Relaxed structures from a DFT study of MeSH adsorbed on bare CoSi2(111), ending in a Si-Co-Si trilayer

They can include metastable forms and reference structures, such as a clean host or a free molecule. Learned potentials proposed many of the starting structures, and made any amorphous part.

A slab (CCo27H4SSi54), relaxed in r2SCAN+rVV10 with the first 27 atoms held:
87
Lattice="11.2586 0 0 -5.6293 9.7502 0 0 0 29" pbc="T T F"
Si 0 0 5
Si 3.753 0 5
Si 7.506 0 5
Si -1.876 3.25 5
Si 1.876 3.25 5
Si 5.629 3.25 5
Si -3.753 6.5 5
Si 0 6.5 5
Si 3.753 6.5 5
Co 0 2.167 5.766
Co 3.753 2.167 5.766
Co 7.506 2.167 5.766
Co -1.876 5.417 5.766
Co 1.876 5.417 5.766
Co 5.629 5.417 5.766
Co -3.753 8.667 5.766
Co 0 8.667 5.766
Co 3.753 8.667 5.766
Si 1.876 1.083 6.532
Si 5.629 1.083 6.532
Si 9.382 1.083 6.532
Si 0 4.333 6.532
Si 3.753 4.333 6.532
Si 7.506 4.333 6.532
Si -1.876 7.583 6.532
Si 1.876 7.583 6.532
Si 5.629 7.583 6.532
Si -0.001 2.168 8.032
Si 3.749 2.17 8.043
Si 7.519 2.172 8.043
Si -1.874 5.403 8.041
Si 1.882 5.404 8.041
Si 5.635 5.414 8.04
Si -3.758 8.666 8.041
Si 0.008 8.659 8.047
Si 3.768 8.667 8.042
Co 1.865 1.089 8.832
Co 5.636 1.084 8.846
Co 9.396 1.087 8.836
Co 0.003 4.321 8.836
Co -1.876 7.574 8.845
Co 1.889 7.575 8.844
Co 3.761 4.331 8.852
Co 7.508 4.333 8.855
Co 5.637 7.577 8.854
Si 3.747 0.001 9.559
Si 7.518 -0.001 9.589
Si -1.872 3.248 9.644
Si 1.88 3.25 9.637
Si 5.635 3.255 9.644
Si 0.006 6.49 9.592
Si 3.767 6.492 9.644
Si 5.63 9.746 9.639
Si 7.504 6.492 9.652
Si 1.858 1.093 11.121
Si 9.403 1.088 11.127
Si 0.007 4.315 11.126
Si 3.764 4.328 11.146
Si -1.882 7.563 11.145
Si 1.914 7.562 11.14
Si 5.642 7.576 11.148
Si 5.643 1.093 11.152
Si 7.517 4.329 11.15
Co 3.74 0.004 11.823
Co 0.003 0.002 11.939
Co -1.864 3.244 11.944
Co 1.876 3.245 11.936
Co 0.013 6.491 11.871
Co 1.894 9.744 11.867
Co 5.64 3.242 11.951
Co -3.74 6.495 11.964
Co 3.769 6.491 11.95
Si 3.747 2.16 12.548
Si 0.003 8.667 12.471
Si 0.003 2.165 12.608
Si 7.521 2.155 12.573
Si -1.856 5.409 12.581
Si 1.876 5.411 12.567
Si 5.638 5.411 12.607
Si -3.752 8.677 12.553
Si 3.756 8.668 12.569
S -0.282 8.958 14.745
H -1.336 8.12 14.871
H 0.957 6.917 15.066
H 1.923 8.389 15.353
C 0.966 7.901 15.532
H 0.756 7.85 16.598

A slab (CCo27H4SSi54), relaxed in r2SCAN+rVV10 with the first 27 atoms held:
87
Lattice="11.2586 0 0 -5.6293 9.7502 0 0 0 29" pbc="T T F"
Si 0 0 5
Si 3.753 0 5
Si 7.506 0 5
Si -1.876 3.25 5
Si 1.876 3.25 5
Si 5.629 3.25 5
Si -3.753 6.5 5
Si 0 6.5 5
Si 3.753 6.5 5
Co 0 2.167 5.766
Co 3.753 2.167 5.766
Co 7.506 2.167 5.766
Co -1.876 5.417 5.766
Co 1.876 5.417 5.766
Co 5.629 5.417 5.766
Co -3.753 8.667 5.766
Co 0 8.667 5.766
Co 3.753 8.667 5.766
Si 1.876 1.083 6.532
Si 5.629 1.083 6.532
Si 9.382 1.083 6.532
Si 0 4.333 6.532
Si 3.753 4.333 6.532
Si 7.506 4.333 6.532
Si -1.876 7.583 6.532
Si 1.876 7.583 6.532
Si 5.629 7.583 6.532
Si 0.007 2.155 8.042
Si 3.757 2.164 8.039
Si 7.508 2.154 8.043
Si -1.87 5.42 8.047
Si 1.891 5.418 8.041
Si 5.622 5.418 8.043
Si -3.756 8.672 8.041
Si 0.013 8.671 8.04
Si 3.755 8.658 8.032
Co 9.387 1.062 8.834
Co 0.012 4.33 8.846
Co 7.506 4.331 8.846
Co -1.871 7.591 8.843
Co 1.89 7.584 8.836
Co 5.623 7.585 8.835
Co 1.883 1.084 8.854
Co 5.633 1.083 8.852
Co 3.757 4.327 8.854
Si 3.757 0.008 9.644
Si 5.627 3.244 9.644
Si 9.387 3.237 9.561
Si -3.754 6.504 9.586
Si 0.009 6.503 9.592
Si 3.757 6.496 9.643
Si -5.622 9.745 9.639
Si 1.879 9.744 9.638
Si 1.889 3.244 9.651
Si 9.392 1.045 11.123
Si 1.886 1.081 11.148
Si 5.638 1.079 11.146
Si 0.03 4.322 11.147
Si -1.867 7.61 11.138
Si 1.897 7.583 11.126
Si 5.624 7.583 11.125
Si 3.76 4.329 11.15
Si 7.5 4.323 11.151
Co 9.392 3.222 11.825
Co -3.748 6.505 11.863
Co 0.008 6.502 11.872
Co 3.759 6.5 11.943
Co 1.888 9.738 11.938
Co 5.634 9.737 11.939
Co 3.761 0.005 11.952
Co 1.882 3.249 11.963
Co 5.639 3.249 11.95
Si 7.519 2.154 12.549
Si -1.873 5.407 12.47
Si -0.003 2.153 12.553
Si 3.759 2.168 12.606
Si 1.877 5.428 12.58
Si 5.638 5.426 12.571
Si -3.751 8.659 12.567
Si 0.01 8.66 12.568
Si 3.758 8.661 12.608
S -1.992 5.015 14.744
H -0.743 4.514 14.872
H -0.84 7.108 15.061
H -2.596 7.208 15.359
C -1.694 6.623 15.531
H -1.538 6.465 16.596

A slab (CCo27H4SSi54), relaxed in rev-vdW-DF2 with the first 27 atoms held:
87
Lattice="11.3464 0 0 -5.6732 9.8263 0 0 0 29.2262" pbc="T T F"
Si 0 0 5.039
Si 3.782 0 5.039
Si 7.564 0 5.039
Si -1.891 3.275 5.039
Si 1.891 3.275 5.039
Si 5.673 3.275 5.039
Si -3.782 6.551 5.039
Si 0 6.551 5.039
Si 3.782 6.551 5.039
Co 0 2.184 5.811
Co 3.782 2.184 5.811
Co 7.565 2.184 5.811
Co -1.891 5.459 5.811
Co 1.891 5.459 5.811
Co 5.673 5.459 5.811
Co -3.782 8.735 5.811
Co 0 8.735 5.811
Co 3.782 8.735 5.811
Si 1.891 1.091 6.583
Si 5.673 1.091 6.583
Si 9.455 1.091 6.583
Si 0 4.367 6.583
Si 3.782 4.367 6.583
Si 7.564 4.367 6.583
Si -1.891 7.642 6.583
Si 1.891 7.642 6.583
Si 5.673 7.642 6.583
Si 0.002 2.209 8.111
Si 3.785 2.184 8.096
Si 7.564 2.184 8.095
Si -1.889 5.459 8.093
Si 1.892 5.46 8.093
Si 5.675 5.456 8.095
Si -3.759 8.72 8.111
Si 0.002 8.733 8.093
Si 3.761 8.72 8.11
Co 1.895 1.089 8.903
Co 5.676 1.089 8.903
Co 9.455 1.092 8.901
Co 3.782 4.368 8.904
Co 7.568 4.367 8.904
Co 5.675 7.64 8.903
Co 0.003 4.402 8.956
Co -1.859 7.624 8.954
Co 1.862 7.624 8.955
Si 0.001 -0.001 9.704
Si 7.567 0 9.719
Si -1.89 3.274 9.716
Si 1.895 3.273 9.714
Si 5.676 3.274 9.701
Si -3.781 6.548 9.716
Si 3.785 6.548 9.718
Si -1.887 9.825 9.718
Si 0.002 6.55 9.828
Si 1.898 1.09 11.214
Si 5.678 1.116 11.2
Si 9.458 1.09 11.212
Si 3.81 4.352 11.202
Si 7.547 4.352 11.203
Si 5.675 7.638 11.213
Si 0.004 4.4 11.278
Si -1.865 7.623 11.275
Si 1.868 7.624 11.275
Co 0 -0.001 12.014
Co -1.882 3.267 12.028
Co 1.888 3.268 12.025
Co 5.676 3.273 12.024
Co -3.784 6.554 12.029
Co 3.787 6.556 12.032
Co -1.894 9.82 12.032
Co 1.905 9.825 12.034
Co -0.009 6.558 12.394
Si 0.001 2.159 12.704
Si 3.785 2.184 12.721
Si 7.562 2.186 12.722
Si -1.998 5.393 12.687
Si 2.001 5.395 12.684
Si 5.672 5.453 12.724
Si -3.808 8.747 12.699
Si 3.803 8.744 12.708
Si 0.011 8.858 12.672
S 0.097 6.467 14.645
H 1.086 7.348 14.991
H -1.393 8.363 15.116
H -2.154 6.762 15.393
C -1.244 7.358 15.531
H -0.969 7.395 16.592

A slab (CCo27H4SSi54), relaxed in vdW-DF2 with the first 27 atoms held:
87
Lattice="11.6053 0 0 -5.8027 10.0505 0 0 0 29.8932" pbc="T T F"
Si 0 0 5.154
Si 3.869 0 5.154
Si 7.737 0 5.154
Si -1.934 3.35 5.154
Si 1.934 3.35 5.154
Si 5.802 3.35 5.154
Si -3.869 6.7 5.154
Si 0 6.7 5.154
Si 3.869 6.7 5.154
Co 0 2.234 5.944
Co 3.869 2.234 5.944
Co 7.737 2.234 5.944
Co -1.934 5.584 5.944
Co 1.934 5.584 5.944
Co 5.802 5.584 5.944
Co -3.869 8.934 5.944
Co 0 8.934 5.944
Co 3.869 8.934 5.944
Si 1.934 1.116 6.733
Si 5.802 1.116 6.733
Si 9.671 1.116 6.733
Si 0 4.466 6.733
Si 3.869 4.466 6.733
Si 7.737 4.466 6.733
Si -1.934 7.817 6.733
Si 1.934 7.817 6.733
Si 5.802 7.817 6.733
Si 3.872 2.232 8.275
Si 7.74 2.231 8.273
Si 0.005 2.263 8.292
Si -1.932 5.58 8.271
Si 1.939 5.581 8.27
Si 5.806 5.582 8.274
Si -3.838 8.915 8.292
Si 0.003 8.933 8.271
Si 3.844 8.915 8.291
Co 1.938 1.111 9.109
Co 5.807 1.113 9.109
Co 9.676 1.114 9.107
Co 3.872 4.465 9.11
Co 7.741 4.464 9.109
Co 5.807 7.818 9.107
Co 0.005 4.506 9.172
Co -1.894 7.793 9.172
Co 1.902 7.794 9.173
Si 3.872 0 9.949
Si 7.743 0.002 9.95
Si 1.943 3.342 9.944
Si 5.807 3.346 9.934
Si 9.672 3.344 9.947
Si 3.878 6.697 9.947
Si 7.736 6.697 9.946
Si -5.799 10.049 9.947
Si 0.004 6.697 10.093
Si 1.947 1.113 11.48
Si 5.812 1.137 11.463
Si 9.678 1.113 11.476
Si 3.901 4.45 11.466
Si 7.723 4.449 11.465
Si 5.81 7.811 11.477
Si 0.008 4.51 11.556
Si -1.891 7.788 11.554
Si 1.901 7.787 11.555
Co -1.919 3.341 12.305
Co 1.932 3.343 12.301
Co 5.809 3.344 12.3
Co -3.865 6.704 12.304
Co 3.876 6.707 12.305
Co -5.797 10.048 12.306
Co -1.933 10.037 12.309
Co 1.953 10.043 12.309
Co -0.007 6.702 12.746
Si 0.003 2.2 13.018
Si 3.871 2.231 13.032
Si 7.739 2.232 13.033
Si -2.062 5.503 13.006
Si 2.068 5.509 13.005
Si 5.803 5.578 13.032
Si -3.897 8.948 13.015
Si 3.899 8.947 13.021
Si 0.014 9.077 12.998
S 0.082 6.562 15.133
H 1.073 7.425 15.478
H -1.402 8.485 15.599
H -2.185 6.906 15.872
C -1.278 7.488 16.016
H -1.016 7.528 17.071

A slab (CCo27H4SSi54), relaxed in RPBE with the first 27 atoms held:
87
Lattice="11.4353 0 0 -5.7177 9.9033 0 0 0 29.4553" pbc="T T F"
Si 0 0 5.079
Si 3.812 0 5.079
Si 7.624 0 5.079
Si -1.905 3.301 5.079
Si 1.905 3.301 5.079
Si 5.717 3.301 5.079
Si -3.812 6.602 5.079
Si 0 6.602 5.079
Si 3.812 6.602 5.079
Co 0 2.201 5.856
Co 3.812 2.201 5.856
Co 7.624 2.201 5.856
Co -1.906 5.502 5.856
Co 1.905 5.502 5.856
Co 5.717 5.502 5.856
Co -3.812 8.803 5.856
Co 0 8.803 5.856
Co 3.812 8.803 5.856
Si 1.905 1.1 6.635
Si 5.717 1.1 6.635
Si 9.529 1.1 6.635
Si 0 4.401 6.635
Si 3.812 4.401 6.635
Si 7.624 4.401 6.635
Si -1.906 7.702 6.635
Si 1.905 7.702 6.635
Si 5.717 7.702 6.635
Si 0.003 2.227 8.177
Si 3.818 2.2 8.159
Si 7.622 2.201 8.158
Si -1.903 5.5 8.155
Si 1.909 5.501 8.154
Si 5.72 5.497 8.159
Si -3.785 8.786 8.176
Si 0.002 8.802 8.154
Si 3.789 8.787 8.175
Co 1.913 1.097 8.97
Co 5.721 1.096 8.972
Co 9.529 1.101 8.969
Co 0.004 4.439 9.027
Co 3.814 4.401 8.971
Co 7.629 4.401 8.972
Co -1.868 7.681 9.027
Co 1.875 7.682 9.027
Co 5.721 7.698 8.969
Si 7.626 -0.001 9.787
Si -1.904 3.3 9.784
Si 1.913 3.297 9.779
Si 5.722 3.298 9.771
Si -3.809 6.598 9.783
Si 3.817 6.598 9.783
Si -5.715 9.902 9.764
Si -1.9 9.901 9.786
Si 0.004 6.6 9.902
Si 1.917 1.098 11.299
Si 5.725 1.122 11.287
Si 9.531 1.099 11.298
Si 3.843 4.385 11.287
Si 7.608 4.385 11.29
Si 5.722 7.695 11.297
Si 0.006 4.437 11.367
Si -1.871 7.679 11.366
Si 1.881 7.681 11.365
Co -1.895 3.296 12.114
Co 1.905 3.295 12.107
Co 5.723 3.297 12.109
Co -3.81 6.604 12.113
Co 3.817 6.606 12.114
Co -5.715 9.901 12.089
Co -1.905 9.895 12.118
Co 1.918 9.898 12.12
Co -0.004 6.604 12.54
Si 0.003 2.172 12.763
Si 3.816 2.2 12.787
Si 7.624 2.201 12.791
Si -2.007 5.441 12.765
Si 2.015 5.44 12.754
Si 5.719 5.495 12.79
Si -3.836 8.814 12.76
Si 3.836 8.812 12.769
Si 0.01 8.918 12.754
S 0.143 6.475 14.82
H 1.157 7.321 15.153
H -1.277 8.402 15.423
H -2.082 6.815 15.653
C -1.15 7.376 15.785
H -0.841 7.356 16.837
